Relaxed point defects in Ag4TeSO4 (P213)

Each is one defect in a periodic cell, named by the atoms that it adds and removes. Nearby atoms may have rearranged, and its site needn't be the most stable one. Unless it was free, the lattice is the bulk crystal's, which may come from another functional.

Ag in place of one Te atom (Ag33O32S8Te7, charge +1), loosely relaxed in r2SCAN:
80
Lattice="8.7415 8.7415 0 8.7415 0 -8.7415 0 8.7415 -8.7415" pbc="T T T"
O 15.047 15.424 -15.569
O 11.149 11.142 -15.103
O 12.731 12.996 -15.054
Ag 8.968 9.571 -14.908
S 11.985 11.987 -14.246
Ag 14.781 13.505 -13.839
Ag 7.836 7.025 -13.52
O 12.982 11.163 -13.501
O 11.157 12.723 -13.247
Ag 8.789 12.935 -13.001
O 8.35 10.546 -12.813
Ag 12.369 14.76 -12.703
O 6.663 8.796 -12.606
Ag 10.601 8.602 -12.241
S 7.565 9.734 -11.852
Ag 13.525 12.365 -11.462
Ag 6.1 6.105 -11.361
O 15.435 10.69 -11.194
O 8.504 8.895 -11.068
O 6.761 10.603 -11
O 8.786 4.888 -10.799
O 10.665 15.034 -10.795
O 10.607 6.477 -10.72
Ag 12.933 7.973 -10.584
O 9.097 13.18 -10.638
Ag 3.933 7.854 -10.449
Te 11.628 10.431 -10.268
S 9.745 5.628 -9.906
S 9.86 14.213 -9.881
Ag 7.034 3.948 -9.616
Ag 6.908 12.965 -9.502
O 10.56 4.654 -9.142
O 8.88 15.059 -9.14
O 8.933 6.416 -8.951
Ag 14.028 10.522 -8.922
Ag 5.243 10.608 -8.891
O 10.722 13.524 -8.883
Ag 12.951 4.473 -8.69
O 4.92 6.654 -8.736
Ag 8.769 8.762 -8.725
Ag 13.079 13.099 -8.735
O 15.061 8.367 -8.583
O 6.417 8.521 -8.552
Ag 9.578 2.577 -8.485
Ag 9.609 11.378 -8.458
O 13.203 6.837 -8.407
Ag 2.576 8.964 -7.9
S 5.638 7.546 -7.758
Ag 11.37 9.066 -7.831
S 14.217 7.596 -7.625
Te 7.184 2.812 -7.083
Te 7.194 11.634 -7.068
Ag 8.558 14.018 -6.96
Ag 8.622 5.224 -6.867
O 6.493 6.733 -6.901
O 4.646 8.277 -6.937
O 13.507 8.566 -6.749
O 4.058 4.262 -6.293
O 11.176 11.195 -6.317
Ag 9.03 9.652 -6.12
Te 1.61 7.196 -5.912
Te 10.425 7.218 -5.827
S 3.282 3.29 -5.465
Ag 6.182 4.675 -5.211
O 4.247 2.452 -4.695
O 2.454 4.061 -4.492
Ag 7.979 6.9 -4.542
Ag 4.465 8.797 -4.549
Ag 0.04 4.371 -4.368
Ag 13.101 8.762 -4.39
O 6.839 9.104 -4.291
Ag 3.533 6.184 -4.086
O 8.585 10.748 -3.986
Ag 10.522 8.584 -3.453
S 7.603 9.881 -3.278
Te 5.978 5.977 -2.779
Ag 4.685 3.532 -2.565
O 8.362 8.923 -2.427
Te 2.821 1.636 -1.534
Ag 8.683 8.673 -0.073

Ag in place of one Te atom (Ag33O32S8Te7, charge -1), loosely relaxed in r2SCAN:
80
Lattice="8.7415 8.7415 0 8.7415 0 -8.7415 0 8.7415 -8.7415" pbc="T T T"
O 15.155 15.502 -15.627
Ag 8.789 9.509 -15.02
O 11.125 11.233 -15.001
O 12.758 13.033 -15.016
S 12.016 12.048 -14.179
Ag 14.538 14.021 -13.849
O 13.004 11.176 -13.478
O 7.01 9.432 -13.21
O 11.241 12.805 -13.152
Ag 5.148 8.115 -13.127
Ag 8.833 12.963 -13.006
Ag 7.995 6.837 -12.873
Ag 12.023 14.975 -12.62
O 8.887 10.687 -12.406
Ag 16.561 12.873 -12.411
Ag 10.65 8.735 -12.262
S 7.708 9.899 -11.975
Ag 13.83 12.178 -11.521
Ag 5.783 6.101 -11.206
O 8.213 8.684 -11.248
O 15.513 10.335 -11.087
O 6.814 10.679 -11.124
O 10.663 6.417 -10.689
O 9.386 4.345 -10.644
Ag 12.886 7.961 -10.586
Ag 3.929 8.056 -10.624
O 9.049 13.275 -10.588
O 10.637 15.112 -10.579
Te 11.657 10.442 -10.284
S 9.863 5.512 -9.859
S 9.826 14.231 -9.739
Ag 7.01 4.174 -9.606
Ag 6.897 12.974 -9.519
O 8.663 6.226 -9.316
Ag 14.072 10.596 -8.951
Ag 5.274 10.605 -8.924
Ag 13.026 13.145 -8.869
O 8.862 15.013 -8.921
Ag 8.745 8.575 -8.84
O 10.68 13.435 -8.813
Ag 12.954 4.429 -8.693
O 10.646 4.997 -8.706
O 4.686 6.746 -8.737
O 15.093 8.436 -8.63
O 6.357 8.472 -8.603
Ag 9.506 11.279 -8.582
O 13.302 6.827 -8.461
Ag 9.56 2.615 -8.447
Ag 11.343 9.03 -7.911
S 5.536 7.54 -7.788
Ag 2.526 9.03 -7.806
S 14.278 7.633 -7.679
Te 7.184 2.854 -7.106
Te 7.165 11.672 -7.08
O 6.368 6.652 -6.988
Ag 8.594 5.248 -6.895
O 4.639 8.341 -6.911
O 13.528 8.557 -6.788
Ag 8.551 13.949 -6.486
O 4.144 4.097 -6.37
O 11.119 11.181 -6.447
Ag 8.879 9.652 -6.263
Te 10.263 7.304 -5.981
Te 1.515 7.264 -5.825
S 3.185 3.287 -5.558
Ag 6.168 4.638 -5.206
O 2.315 4.19 -4.777
O 3.961 2.408 -4.626
Ag 7.952 6.824 -4.541
Ag 4.504 8.743 -4.542
O 6.865 8.995 -4.366
Ag 3.433 6.151 -4.066
Ag 11.207 9.109 -4.024
O 8.574 10.647 -3.941
S 7.669 9.656 -3.29
Te 5.913 5.954 -2.806
Ag 4.628 3.515 -2.614
O 8.48 8.631 -2.607
Te 2.79 1.741 -1.423
Ag 8.754 8.652 -0.246

Ag in place of one Te atom (Ag33O32S8Te7, charge -3), loosely relaxed in r2SCAN:
80
Lattice="8.7415 8.7415 0 8.7415 0 -8.7415 0 8.7415 -8.7415" pbc="T T T"
O 15.168 15.57 -15.839
Ag 8.964 9.613 -14.96
O 11.267 11.254 -14.975
O 12.842 13.096 -14.96
Ag 14.94 13.861 -14.159
S 12.102 12.103 -14.13
O 13.094 11.279 -13.381
Ag 13.975 16.606 -13.372
O 6.972 9.43 -13.283
O 11.262 12.842 -13.144
Ag 8.119 6.798 -13.028
Ag 8.845 12.988 -12.972
O 8.834 10.685 -12.456
Ag 12.087 14.907 -12.352
Ag 10.626 8.682 -12.266
Ag 16.655 12.86 -12.286
S 7.647 9.887 -12.047
Ag 5.989 5.955 -11.513
O 8.148 8.682 -11.311
Ag 13.821 12.081 -11.283
O 6.747 10.666 -11.197
O 15.653 10.498 -11.054
O 10.638 6.279 -10.751
Ag 12.935 7.922 -10.653
Ag 4.48 8.108 -10.689
O 8.999 13.177 -10.585
O 10.403 15.162 -10.616
O 9.418 4.186 -10.496
Te 11.597 10.281 -10.236
S 9.856 5.445 -9.84
S 9.682 14.227 -9.753
Ag 12.869 13.999 -9.58
Ag 6.825 12.979 -9.519
Ag 6.793 4.457 -9.363
O 8.634 6.176 -9.369
O 8.647 14.93 -8.966
Ag 8.564 8.557 -8.921
O 6.169 8.17 -8.822
O 14.926 8.495 -8.833
Ag 5.24 10.635 -8.813
O 10.619 13.528 -8.831
Ag 9.493 11.192 -8.678
Ag 9.568 2.509 -8.569
Ag 12.916 4.453 -8.645
O 10.64 5.069 -8.634
O 13.196 6.845 -8.514
Ag 13.533 11.389 -8.55
O 4.207 7.002 -8.029
Ag 11.178 8.784 -7.966
Ag 2.521 8.956 -7.897
S 14.225 7.686 -7.817
S 5.463 7.661 -7.599
Te 7.225 11.598 -7.162
Te 7.284 2.822 -7.121
O 6.323 6.738 -6.86
O 13.505 8.585 -6.871
Ag 8.701 5.181 -6.842
O 5.093 8.842 -6.781
O 4.215 3.837 -6.404
O 11.081 11.059 -6.43
Ag 8.811 9.511 -6.3
Ag 8.938 13.564 -6.138
Te 10.285 7.233 -5.86
Te 1.639 7.311 -5.897
S 3.171 3.169 -5.577
Ag 6.201 4.563 -5.239
O 2.328 4.209 -4.924
Ag 7.9 6.854 -4.573
O 3.829 2.339 -4.531
Ag 4.471 8.857 -4.523
Ag 3.502 6.186 -4.169
O 6.857 8.991 -4.218
O 8.639 10.603 -4.01
Ag 11.385 8.906 -3.912
S 7.732 9.708 -3.234
Te 5.903 5.911 -2.855
Ag 4.604 3.498 -2.56
O 8.531 8.709 -2.503
Te 2.865 1.634 -1.439
Ag 8.585 8.584 -0.117

Ag in place of one Te atom (Ag33O32S8Te7, charge -2, atomic moments summing to 0.7 μB), loosely relaxed in r2SCAN:
80
Lattice="8.7415 8.7415 0 8.7415 0 -8.7415 0 8.7415 -8.7415" pbc="T T T"
O 15.226 15.584 -15.722
Ag 8.852 9.523 -15.001
O 11.19 11.229 -15.009
O 12.794 13.049 -15.005
S 12.053 12.057 -14.173
Ag 14.699 13.982 -13.994
O 13.041 11.208 -13.448
Ag 5.203 8.023 -13.175
O 6.991 9.439 -13.225
O 11.246 12.807 -13.166
Ag 8.83 12.941 -13.048
Ag 8.043 6.823 -12.922
Ag 12.065 14.93 -12.586
O 8.893 10.664 -12.45
Ag 10.64 8.677 -12.301
Ag 16.576 12.887 -12.334
S 7.705 9.895 -12.001
Ag 13.822 12.11 -11.446
Ag 5.844 6.003 -11.314
O 8.198 8.68 -11.273
O 15.545 10.347 -11.061
O 6.837 10.698 -11.144
O 10.639 6.332 -10.725
Ag 12.843 7.903 -10.579
Ag 4.076 7.995 -10.614
O 9.05 13.225 -10.636
O 10.585 15.111 -10.622
O 9.36 4.267 -10.529
Te 11.597 10.343 -10.275
S 9.866 5.474 -9.824
S 9.785 14.217 -9.787
Ag 6.947 4.222 -9.508
Ag 6.894 12.994 -9.529
O 8.682 6.216 -9.283
Ag 13.002 13.451 -9.14
Ag 5.291 10.603 -8.957
O 8.786 14.974 -8.997
Ag 8.687 8.583 -8.864
Ag 13.942 10.773 -8.853
O 10.655 13.451 -8.845
Ag 12.971 4.426 -8.682
O 10.682 5.015 -8.672
O 6.285 8.355 -8.698
O 15.017 8.537 -8.693
Ag 9.498 11.262 -8.607
Ag 9.557 2.57 -8.482
O 13.306 6.842 -8.467
O 4.361 6.94 -8.397
Ag 11.296 8.964 -7.903
Ag 2.538 9.027 -7.833
S 5.453 7.657 -7.676
S 14.284 7.686 -7.719
Te 7.233 2.841 -7.063
Te 7.172 11.644 -7.137
Ag 8.561 5.278 -6.891
O 6.258 6.738 -6.879
O 13.524 8.567 -6.792
O 4.806 8.692 -6.821
O 11.109 11.162 -6.47
O 4.146 4.062 -6.377
Ag 8.851 9.613 -6.267
Ag 8.7 13.759 -6.286
Te 1.579 7.262 -5.905
Te 10.262 7.278 -5.935
S 3.172 3.27 -5.581
Ag 6.149 4.632 -5.214
O 2.285 4.19 -4.825
O 3.914 2.397 -4.618
Ag 7.949 6.822 -4.514
Ag 4.519 8.769 -4.479
O 6.884 8.993 -4.331
Ag 3.454 6.149 -4.127
Ag 11.295 9.034 -3.995
O 8.584 10.658 -3.943
S 7.695 9.671 -3.268
Te 5.893 5.947 -2.802
Ag 4.602 3.509 -2.606
O 8.518 8.654 -2.587
Te 2.807 1.69 -1.447
Ag 8.706 8.611 -0.206

Ag in place of one S atom (Ag33O32S7Te8, charge +1), loosely relaxed in r2SCAN:
80
Lattice="8.7415 8.7415 0 8.7415 0 -8.7415 0 8.7415 -8.7415" pbc="T T T"
Ag 13.049 13.094 -17.283
O 10.705 10.781 -15.585
O 15.182 15.547 -15.56
O 13.135 12.701 -15.118
Ag 8.869 9.576 -14.933
Ag 11.422 12.059 -14.336
Ag 14.814 13.485 -13.988
Ag 7.87 6.962 -13.404
Ag 8.762 4.319 -13.026
O 6.829 9.138 -12.972
Ag 9.119 13.13 -12.997
Ag 12.349 15.158 -13.022
O 8.614 10.732 -12.734
O 11.399 13.191 -12.721
Ag 10.406 8.252 -12.328
S 7.625 9.92 -11.978
O 12.555 10.653 -12.035
Ag 13.318 12.608 -11.643
Te 5.985 6.102 -11.529
O 15.534 10.693 -11.163
O 6.751 10.767 -11.165
O 8.352 8.937 -11.116
O 10.646 6.303 -10.761
O 9.073 4.462 -10.653
O 9.022 13.418 -10.708
O 10.667 15.235 -10.654
Ag 4.094 7.929 -10.495
Te 11.354 10.145 -10.526
Ag 12.673 7.724 -10.412
S 9.828 5.486 -9.857
S 9.861 14.315 -9.86
Ag 6.862 4.093 -9.745
Ag 6.92 12.909 -9.624
O 8.841 6.316 -9.12
Ag 13.792 10.502 -9.112
Ag 5.215 10.51 -9.03
O 10.731 13.449 -9.009
O 8.922 15.061 -8.977
O 10.679 4.769 -8.876
Ag 8.702 8.715 -8.788
Ag 9.463 2.565 -8.742
Ag 4.334 4.47 -8.72
O 15.004 8.426 -8.62
O 6.328 8.439 -8.533
Ag 9.564 11.455 -8.481
O 13.299 6.74 -8.351
O 4.538 6.828 -8.383
Ag 2.687 8.982 -7.989
Ag 11.476 9.128 -7.859
S 5.526 7.615 -7.579
S 14.26 7.616 -7.62
Te 7.074 2.785 -7.299
Te 7.104 11.554 -7.182
Ag 8.588 5.117 -6.933
Ag 8.493 13.894 -6.924
O 6.393 6.722 -6.814
O 4.765 8.533 -6.693
O 13.485 8.537 -6.743
O 4.003 4.361 -6.352
O 11.271 11.158 -6.442
Ag 8.977 9.667 -6.227
Te 1.528 7.127 -6.054
Te 10.29 7.223 -6.06
S 3.301 3.312 -5.564
Ag 6.316 4.511 -5.202
O 4.342 2.552 -4.811
Ag 7.872 6.921 -4.695
O 2.409 3.977 -4.58
Ag 4.456 0.282 -4.36
Ag 3.543 6.135 -4.301
Ag 4.472 8.737 -4.332
O 6.825 9.075 -4.243
O 8.589 10.703 -4.071
Ag 10.534 8.549 -3.613
S 7.639 9.863 -3.275
Te 5.906 5.99 -2.856
Ag 4.545 3.621 -2.547
O 8.45 8.91 -2.464
Te 2.807 1.622 -1.686
Ag 8.651 8.65 -0.095

Ag in place of one S atom (Ag33O32S7Te8, charge +3, atomic moments summing to 1.7 μB), relaxed in r2SCAN:
80
Lattice="8.7415 8.7415 0 8.7415 0 -8.7415 0 8.7415 -8.7415" pbc="T T T"
O 13.929 12.582 -15.461
O 15.096 15.532 -15.522
O 10.861 10.885 -15.298
Ag 9.023 9.612 -14.84
Ag 12.118 12.056 -14.143
Ag 14.598 13.929 -13.846
O 10.76 13.868 -13.61
Ag 7.988 6.998 -13.344
Ag 4.462 8.726 -13.152
Ag 8.722 4.319 -13.02
O 6.834 9.13 -12.974
O 8.591 10.767 -12.729
Ag 10.431 8.336 -12.303
O 12.608 10.78 -12.331
Ag 12.379 14.618 -12.292
S 7.631 9.909 -11.981
Ag 13.922 12.394 -11.622
Te 6.173 6.181 -11.31
O 8.404 8.948 -11.143
O 6.747 10.729 -11.144
O 15.556 10.711 -11.117
O 10.713 6.319 -10.744
Te 11.564 10.336 -10.651
O 9.062 13.324 -10.714
O 10.692 15.14 -10.675
O 9.12 4.486 -10.639
Ag 12.719 7.829 -10.454
Ag 4.122 7.994 -10.461
S 9.899 5.491 -9.85
S 9.859 14.244 -9.854
Ag 7.043 12.754 -9.614
Ag 7.027 4.109 -9.502
Ag 5.233 10.424 -9.169
O 8.93 6.334 -9.087
Ag 13.843 10.504 -9.102
O 10.715 13.405 -8.964
O 8.926 15.045 -9.022
O 10.753 4.755 -8.878
Ag 4.342 4.454 -8.754
Ag 8.758 8.731 -8.748
O 6.365 8.425 -8.531
O 15.008 8.439 -8.547
Ag 9.588 2.667 -8.394
O 13.302 6.729 -8.433
O 4.553 6.828 -8.371
Ag 9.578 11.351 -8.443
Ag 11.37 9.113 -7.927
Ag 2.722 9.164 -7.89
S 5.525 7.634 -7.579
S 14.204 7.6 -7.628
Te 7.023 2.677 -7.168
Ag 8.307 5.164 -7.066
Te 6.879 11.562 -7.116
Ag 8.41 13.854 -6.972
O 6.369 6.759 -6.76
O 13.345 8.478 -6.776
O 4.765 8.584 -6.723
O 3.971 4.213 -6.351
O 11.088 11.146 -6.39
Te 1.557 7.103 -6.052
Ag 9.162 9.566 -6.129
Te 10.324 6.781 -5.926
S 3.201 3.237 -5.528
Ag 6.084 4.517 -5.251
O 4.164 2.388 -4.773
Ag 7.846 7.036 -4.744
O 2.373 3.996 -4.551
Ag 4.411 8.676 -4.392
Ag 8.658 4.352 -4.325
Ag 3.482 6.097 -4.231
O 6.768 9.042 -4.15
O 8.522 10.695 -4.112
Ag 10.491 8.367 -3.65
S 7.632 9.857 -3.251
Te 5.899 5.887 -2.843
Ag 4.523 3.482 -2.651
O 8.467 8.945 -2.432
Te 2.705 1.578 -1.679
Ag 4.344 4.373 -0.065
Ag 8.705 8.699 -0.042

Ag in place of one S atom (Ag33O32S7Te8, charge -1), loosely relaxed in r2SCAN:
80
Lattice="8.7415 8.7415 0 8.7415 0 -8.7415 0 8.7415 -8.7415" pbc="T T T"
Ag 13.076 13.221 -16.966
O 12.067 11.061 -15.905
O 15.149 15.734 -15.668
Ag 8.963 9.414 -14.854
O 12.664 13.515 -14.722
Ag 11.916 11.742 -14.028
Ag 14.782 13.43 -13.947
Ag 7.887 6.975 -13.538
Ag 12.447 15.017 -13.059
O 6.881 9.223 -13.008
Ag 9.223 13.118 -13.028
O 8.712 10.752 -12.761
O 11.799 10.037 -12.731
Ag 10.293 8.165 -12.424
O 11.378 12.477 -12.221
S 7.69 9.975 -12.006
Te 6.223 6.204 -11.513
O 15.524 10.752 -11.376
O 8.416 8.986 -11.152
O 6.841 10.836 -11.193
Ag 13.397 12.814 -11.238
Te 11.428 10.805 -10.914
O 9.108 4.451 -10.725
O 10.68 6.303 -10.734
O 8.938 13.36 -10.658
O 10.664 15.085 -10.731
Ag 4.205 7.878 -10.593
Ag 12.302 8.129 -10.275
S 9.85 5.424 -9.885
S 9.79 14.298 -9.866
Ag 6.958 4.138 -9.618
Ag 6.809 12.852 -9.594
Ag 13.859 10.529 -9.547
O 8.867 6.242 -9.122
O 8.889 15.178 -9.081
Ag 8.779 0.205 -8.882
O 10.719 4.696 -8.938
Ag 8.69 8.686 -8.861
O 10.61 13.462 -8.925
Ag 4.997 10.527 -8.841
O 15.032 8.623 -8.716
Ag 4.351 4.364 -8.543
O 4.605 6.742 -8.462
O 13.306 6.938 -8.505
O 6.316 8.437 -8.484
Ag 9.465 11.457 -8.402
Ag 11.283 9.099 -7.867
Ag 9.954 2.764 -7.684
S 14.251 7.812 -7.743
Ag 2.607 8.94 -7.719
S 5.559 7.503 -7.598
Te 7.238 2.734 -7.267
Te 6.997 11.542 -7.107
Ag 8.308 13.953 -7.07
Ag 8.557 5.162 -6.901
O 6.477 6.587 -6.916
O 13.452 8.726 -6.881
O 4.782 8.288 -6.615
O 11.334 11.137 -6.543
O 4.004 4.355 -6.273
Ag 8.859 9.555 -6.29
Te 1.574 6.933 -6.109
Te 10.282 7.177 -5.992
S 3.306 3.241 -5.573
Ag 6.381 4.33 -5.08
O 4.336 2.478 -4.827
O 2.348 3.821 -4.599
Ag 7.86 6.81 -4.603
Ag 4.495 0.2 -4.411
O 6.89 9.059 -4.379
Ag 8.708 13.034 -4.403
Ag 4.634 8.357 -4.193
Ag 3.353 5.958 -4.105
O 8.677 10.644 -4.144
Ag 10.599 8.391 -3.562
S 7.668 9.857 -3.381
Te 5.811 5.921 -2.856
O 8.373 8.911 -2.484
Ag 4.381 3.543 -2.355
Te 2.699 1.419 -1.62

Ag in place of one S atom (Ag33O32S7Te8, charge -3), relaxed in r2SCAN:
80
Lattice="8.7415 8.7415 0 8.7415 0 -8.7415 0 8.7415 -8.7415" pbc="T T T"
Ag 13.085 13.248 -17.214
O 12.117 11.058 -16
O 15.207 15.763 -15.57
O 12.68 13.657 -15.062
Ag 8.895 9.441 -14.889
Ag 12.019 11.953 -14.21
Ag 14.711 13.436 -14.086
Ag 7.898 6.96 -13.295
Ag 17.367 13.016 -13.099
Ag 12.426 15.037 -13.121
O 6.776 9.133 -12.984
O 12.003 10.329 -13.036
Ag 9.274 13.045 -12.993
O 8.566 10.723 -12.813
Ag 10.556 8.701 -12.572
O 11.46 13.037 -12.617
S 7.601 9.917 -12.014
Te 6.027 5.885 -11.579
O 15.475 10.638 -11.313
Ag 13.109 12.316 -11.292
O 8.366 8.954 -11.189
O 6.754 10.78 -11.196
O 10.52 6.317 -10.841
O 9.017 4.408 -10.727
Ag 4.244 7.793 -10.669
O 8.951 13.354 -10.604
O 10.58 15.171 -10.59
Ag 12.6 7.904 -10.521
Te 11.411 10.377 -10.219
S 9.784 5.414 -9.947
S 9.706 14.34 -9.774
Ag 6.843 4.089 -9.639
Ag 6.852 12.797 -9.616
O 8.816 6.197 -9.124
Ag 13.931 10.585 -9.126
O 8.709 15.176 -9.051
O 10.711 4.703 -9.04
Ag 8.708 8.618 -8.863
Ag 5.052 10.529 -8.83
O 10.498 13.573 -8.767
O 6.334 8.348 -8.609
O 15.156 8.615 -8.648
Ag 12.877 13.087 -8.619
O 4.626 6.661 -8.533
O 13.418 6.958 -8.482
Ag 9.519 11.335 -8.391
Ag 9.993 2.751 -7.751
Ag 11.276 9.015 -7.839
S 5.59 7.435 -7.698
S 14.337 7.817 -7.693
Ag 2.621 8.932 -7.59
Te 7.273 2.785 -7.235
Te 7.057 11.53 -7.132
O 6.506 6.541 -6.987
Ag 8.319 13.968 -6.972
Ag 8.637 5.16 -6.882
O 13.517 8.758 -6.876
O 4.815 8.252 -6.74
O 3.997 4.342 -6.259
O 11.26 11.142 -6.294
Ag 8.869 9.533 -6.241
Te 1.495 6.993 -5.983
Te 10.319 7.171 -5.988
S 3.29 3.312 -5.451
Ag 6.383 4.389 -5.101
O 4.34 2.569 -4.688
Ag 4.402 0.23 -4.46
O 2.401 3.991 -4.475
Ag 7.907 6.773 -4.548
Ag 4.667 8.66 -4.383
O 6.979 9.033 -4.386
Ag 3.383 6.177 -4.082
O 8.687 10.669 -4.02
Ag 10.581 8.34 -3.534
S 7.681 9.827 -3.326
Te 5.811 5.907 -2.827
O 8.387 8.857 -2.452
Ag 4.399 3.5 -2.379
Te 2.762 1.333 -1.598
Ag 0.147 0.169 -0.147

Ag in place of one S atom (Ag33O32S7Te8, charge +2, atomic moments summing to 2.6 μB), loosely relaxed in r2SCAN:
80
Lattice="8.7415 8.7415 0 8.7415 0 -8.7415 0 8.7415 -8.7415" pbc="T T T"
O 15.115 15.53 -15.529
O 13.913 12.555 -15.435
O 10.84 10.954 -15.293
Ag 9.063 9.603 -14.826
Ag 12.091 12.092 -14.104
Ag 14.626 13.892 -13.832
O 10.763 13.907 -13.608
Ag 7.986 7.005 -13.368
Ag 4.461 8.736 -13.154
Ag 8.669 13.084 -13.057
Ag 8.729 4.323 -13.024
O 6.827 9.138 -12.986
O 8.598 10.755 -12.723
Ag 10.431 8.321 -12.311
O 12.595 10.783 -12.316
Ag 12.397 14.624 -12.31
S 7.624 9.905 -11.985
Ag 13.915 12.392 -11.599
Te 6.187 6.184 -11.312
O 6.742 10.734 -11.156
O 8.378 8.934 -11.145
O 15.567 10.705 -11.102
O 10.715 6.313 -10.747
O 9.063 13.307 -10.705
O 10.683 15.132 -10.676
O 9.134 4.472 -10.638
Te 11.548 10.316 -10.637
Ag 12.733 7.829 -10.47
Ag 4.121 7.99 -10.465
S 9.896 5.491 -9.854
S 9.853 14.239 -9.852
Ag 6.996 12.785 -9.63
Ag 7.017 4.13 -9.493
Ag 5.212 10.422 -9.188
O 8.914 6.333 -9.11
Ag 13.839 10.493 -9.099
O 10.709 13.411 -8.952
O 8.912 15.038 -9.027
O 10.744 4.771 -8.866
Ag 4.33 4.436 -8.754
Ag 13.058 4.384 -8.78
Ag 8.752 8.727 -8.751
Ag 8.732 17.438 -8.774
O 15.033 8.437 -8.556
O 6.363 8.373 -8.546
Ag 9.583 2.665 -8.418
O 13.317 6.74 -8.435
O 4.528 6.812 -8.371
Ag 9.592 11.341 -8.436
Ag 11.36 9.096 -7.91
Ag 2.72 9.195 -7.863
S 5.513 7.609 -7.589
S 14.228 7.604 -7.632
Te 7.032 2.674 -7.165
Te 6.851 11.531 -7.167
Ag 8.317 5.162 -7.052
Ag 8.402 13.816 -6.976
O 6.34 6.728 -6.758
O 13.378 8.491 -6.78
O 4.766 8.574 -6.736
O 11.104 11.148 -6.377
O 3.963 4.233 -6.344
Te 1.556 7.089 -6.062
Ag 9.129 9.587 -6.139
Te 10.306 6.816 -5.937
S 3.215 3.243 -5.52
Ag 6.09 4.517 -5.244
O 4.197 2.401 -4.783
Ag 7.838 7.029 -4.75
O 2.388 3.987 -4.53
Ag 4.421 8.692 -4.404
Ag 3.5 6.109 -4.245
O 6.774 9.061 -4.157
O 8.54 10.697 -4.087
Ag 10.513 8.39 -3.654
S 7.641 9.856 -3.242
Te 5.908 5.912 -2.855
Ag 4.527 3.512 -2.645
O 8.464 8.926 -2.432
Te 2.713 1.574 -1.689

Ag in place of one S atom (Ag33O32S7Te8, charge +4, atomic moments summing to 2.6 μB), loosely relaxed in r2SCAN:
80
Lattice="8.7415 8.7415 0 8.7415 0 -8.7415 0 8.7415 -8.7415" pbc="T T T"
O 13.908 12.582 -15.451
O 15.104 15.518 -15.502
O 10.849 10.861 -15.341
Ag 9.014 9.609 -14.863
Ag 12.085 12.04 -14.149
Ag 14.627 13.898 -13.835
O 10.775 13.872 -13.603
Ag 7.98 7.008 -13.353
Ag 4.485 8.722 -13.104
Ag 8.752 4.336 -13.028
O 6.853 9.136 -12.959
O 8.619 10.769 -12.747
Ag 10.414 8.327 -12.298
O 12.608 10.763 -12.314
Ag 12.399 14.599 -12.301
S 7.662 9.922 -11.981
Ag 13.933 12.376 -11.612
Te 6.168 6.178 -11.317
O 8.445 8.966 -11.142
O 6.79 10.749 -11.14
O 15.558 10.71 -11.131
O 9.109 4.522 -10.658
O 10.715 6.349 -10.744
O 9.038 13.334 -10.725
O 10.706 15.115 -10.685
Te 11.564 10.339 -10.646
Ag 12.717 7.841 -10.416
Ag 4.089 7.961 -10.417
S 9.898 5.512 -9.859
S 9.861 14.23 -9.865
Ag 7.041 12.781 -9.608
Ag 7.021 4.115 -9.501
Ag 5.235 10.417 -9.233
O 8.935 6.351 -9.084
Ag 13.849 10.462 -9.114
O 10.711 13.367 -8.988
O 8.952 15.042 -9.016
O 10.753 4.757 -8.902
Ag 4.334 4.441 -8.743
Ag 8.774 8.731 -8.743
O 15.02 8.446 -8.506
O 6.373 8.453 -8.503
Ag 9.568 2.695 -8.409
O 13.308 6.739 -8.413
O 4.581 6.83 -8.377
Ag 9.574 11.354 -8.414
Ag 11.379 9.113 -7.888
Ag 2.736 9.165 -7.906
S 5.533 7.648 -7.565
S 14.211 7.599 -7.596
Te 7.018 2.678 -7.171
Ag 8.268 5.186 -7.089
Te 6.816 11.533 -7.146
Ag 8.379 13.835 -6.995
O 6.375 6.777 -6.742
O 13.352 8.467 -6.735
O 4.744 8.578 -6.71
O 11.105 11.158 -6.392
O 4.009 4.205 -6.337
Te 1.546 7.099 -6.063
Ag 9.148 9.591 -6.131
Te 10.28 6.761 -5.923
S 3.218 3.235 -5.521
Ag 6.087 4.512 -5.243
O 4.164 2.378 -4.755
Ag 7.825 7.001 -4.681
O 2.39 4.011 -4.553
Ag 4.395 8.678 -4.365
Ag 8.668 4.339 -4.347
Ag 3.468 6.113 -4.258
O 6.761 9.046 -4.175
O 8.508 10.707 -4.142
Ag 10.501 8.355 -3.653
S 7.628 9.862 -3.279
Te 5.851 5.897 -2.846
Ag 4.518 3.48 -2.65
O 8.473 8.949 -2.468
Te 2.688 1.568 -1.685
Ag 4.341 4.397 -0.076
Ag 8.701 8.703 -0.079
